Relaxed structures: Pd3Pb with Pt on 2 of 15 Pd sites and Sn on 1 of 5 Pb sites

The cell and atoms relaxed within their starting symmetry. The learned potential PET-MAD chose the sites of any additives.

The crystal (Pb4Pd13Pt2Sn), relaxed in r2SCAN:
20
Lattice="5.7428 -0.0063 -0.003 -0.0078 7.0339 0.004 -2.8731 -2.3368 8.2864" pbc="T T T"
Pd 2.875 0.01 0.024
Pb -0.001 7.017 0.004
Pd 1.441 4.659 0.836
Pt 4.287 4.654 0.842
Pd 0.013 2.345 1.659
Sn 2.877 2.347 1.657
Pd 1.457 0.036 2.477
Pd 4.297 0.02 2.467
Pb 0 4.721 3.32
Pd 2.86 4.678 3.297
Pt 4.268 2.339 4.087
Pd 1.431 2.358 4.113
Pd -0.01 0.023 4.975
Pb 2.863 -0.013 4.989
Pd -1.447 4.681 5.796
Pd 1.422 4.705 5.813
Pd 2.864 2.329 6.622
Pb -0.009 2.353 6.616
Pd -1.418 -0.016 7.493
Pd 1.422 -0.002 7.502
